Relaxed structures from a DFT study of Cr on Si's site in SiC (P63mc); 4H polytype, on the hexagonal site of Si

They can include metastable forms, forms that only their symmetry keeps from distorting, and reference structures, such as a clean host or a free molecule. Many lattices were held, and may come from another functional. Learned potentials proposed many of the starting structures, and made any amorphous part.

A supercell with the defect (80 C, 1 Cr and 79 Si atoms, charge +1, net moment 1 μB), relaxed in HSE06:
160
Lattice="-6.1558 10.6622 0 7.6948 -2.6655 -10.0772 -12.3116 -5.3311 0" pbc="T T T"
C -6.162 -5.319 -8.203
C -3.087 -5.329 -8.189
C -7.693 -2.655 -8.188
C -4.62 -2.665 -8.188
C -1.542 -2.665 -8.188
C 1.535 -2.668 -8.189
C 4.623 -2.687 -8.173
C -9.232 0.003 -8.188
C -6.153 0.004 -8.189
C -3.074 0 -8.189
C 0.008 0.001 -8.189
C 3.082 0.023 -8.194
C -10.768 2.665 -8.189
C -7.693 2.667 -8.189
C -4.615 2.667 -8.189
C -1.537 2.666 -8.188
C 1.539 2.668 -8.188
C -6.159 5.331 -8.189
C -3.078 5.331 -8.188
C 0 5.328 -8.187
Si -3.082 -3.552 -7.556
Si -0.01 -3.558 -7.557
Si -7.692 -0.877 -7.557
Si -4.617 -0.884 -7.557
Si -1.541 -0.891 -7.557
Cr 4.614 -0.894 -7.56
Si -9.225 1.776 -7.557
Si -6.154 1.78 -7.558
Si -3.078 1.778 -7.558
Si 0 1.778 -7.555
Si -7.697 4.44 -7.557
Si -4.623 4.439 -7.557
Si -1.54 4.44 -7.555
Si 1.544 4.445 -7.554
Si -4.607 -6.235 -7.547
Si -6.162 -3.527 -7.543
Si 1.526 -0.905 -7.549
Si 3.085 1.807 -7.542
Si -3.104 7.096 -7.546
Si 0.026 7.098 -7.544
C -7.697 -6.222 -5.667
C -3.08 -3.554 -5.661
C -9.236 -3.55 -5.656
C -6.156 -3.55 -5.657
C -10.772 -0.888 -5.662
C -7.696 -0.888 -5.662
C -4.619 -0.887 -5.663
C -1.542 -0.889 -5.663
C 1.531 -0.891 -5.663
C -12.307 1.772 -5.658
C -9.234 1.777 -5.662
C -6.158 1.777 -5.663
C -3.08 1.777 -5.663
C -0.001 1.777 -5.662
C -10.768 4.441 -5.661
C -7.696 4.442 -5.662
C -4.62 4.441 -5.663
C -1.54 4.443 -5.661
C -6.159 7.107 -5.662
C -3.086 7.102 -5.66
Si -6.132 -5.321 -5.041
Si -7.695 -2.659 -5.03
Si -4.613 -2.659 -5.035
Si -1.541 -2.664 -5.038
Si -9.232 0.001 -5.036
Si -6.156 0.002 -5.04
Si -3.08 0.002 -5.042
Si -0.008 0.002 -5.039
Si 3.051 0.008 -5.041
Si -10.766 2.663 -5.031
Si -7.693 2.666 -5.038
Si -4.619 2.664 -5.042
Si -1.541 2.665 -5.041
Si 1.534 2.67 -5.034
Si -9.227 5.334 -5.036
Si -6.157 5.331 -5.038
Si -3.081 5.323 -5.038
Si 0.001 5.324 -5.035
Si -4.624 7.993 -5.033
Si -1.541 7.965 -5.04
C -9.232 -5.333 -3.156
C -3.079 -0.001 -3.15
C 0 -0.001 -3.151
C -13.851 2.668 -3.156
C -4.618 2.665 -3.151
C -1.539 2.665 -3.15
C -12.313 5.33 -3.154
C -3.079 5.331 -3.151
C -10.773 -2.666 -3.147
C -7.695 -2.665 -3.146
C -4.617 -2.665 -3.146
C -12.312 0 -3.148
C -9.234 0 -3.148
C -6.157 -0.001 -3.149
C -10.771 2.665 -3.147
C -7.695 2.665 -3.148
C -9.233 5.33 -3.148
C -6.156 5.331 -3.148
C -7.696 7.997 -3.147
C -4.618 7.996 -3.148
Si -10.774 -4.441 -2.522
Si -7.694 -4.441 -2.522
Si -12.312 -1.777 -2.522
Si -9.234 -1.775 -2.518
Si -6.155 -1.776 -2.518
Si -3.077 -1.776 -2.52
Si -13.85 0.886 -2.522
Si -10.771 0.888 -2.518
Si -7.695 0.888 -2.52
Si -4.619 0.887 -2.528
Si -1.538 0.887 -2.528
Si -15.391 3.554 -2.522
Si -12.308 3.554 -2.521
Si -9.231 3.554 -2.518
Si -6.156 3.554 -2.524
Si -3.078 3.556 -2.529
Si -10.769 6.221 -2.519
Si -7.694 6.22 -2.519
Si -4.618 6.219 -2.52
Si -6.157 8.885 -2.519
C -10.771 -4.443 -0.624
C -12.312 -1.776 -0.624
C -9.235 -1.777 -0.621
C -6.155 -1.777 -0.621
C -13.85 0.891 -0.625
C -10.772 0.888 -0.622
C -7.694 0.888 -0.622
C -4.617 0.887 -0.626
C -1.537 0.886 -0.628
C -15.388 3.555 -0.626
C -12.309 3.555 -0.626
C -9.231 3.554 -0.622
C -6.154 3.555 -0.622
C -3.077 3.558 -0.632
C -13.849 6.22 -0.626
C -10.771 6.22 -0.623
C -7.693 6.22 -0.621
C -4.615 6.221 -0.623
C -9.233 8.888 -0.615
C -6.154 8.886 -0.622
Si -10.774 -2.667 -0.004
Si -7.697 -2.667 -0.003
Si -12.313 0.002 -0.003
Si -9.236 -0.001 -0.002
Si -6.161 -0.003 -0.005
Si -3.078 0.007 -0.024
Si -13.849 2.668 -0.003
Si -10.772 2.665 -0.003
Si -7.695 2.663 -0.004
Si -4.612 2.664 -0.034
Si -1.543 2.663 -0.034
Si -15.388 5.331 -0.003
Si -12.312 5.331 -0.003
Si -9.233 5.33 -0.001
Si -6.154 5.333 -0.003
Si -3.078 5.336 -0.006
Si -10.776 7.995 -0.001
Si -7.692 7.995 -0.002
Si -4.615 7.997 -0.003
Si -6.151 10.659 -0.006
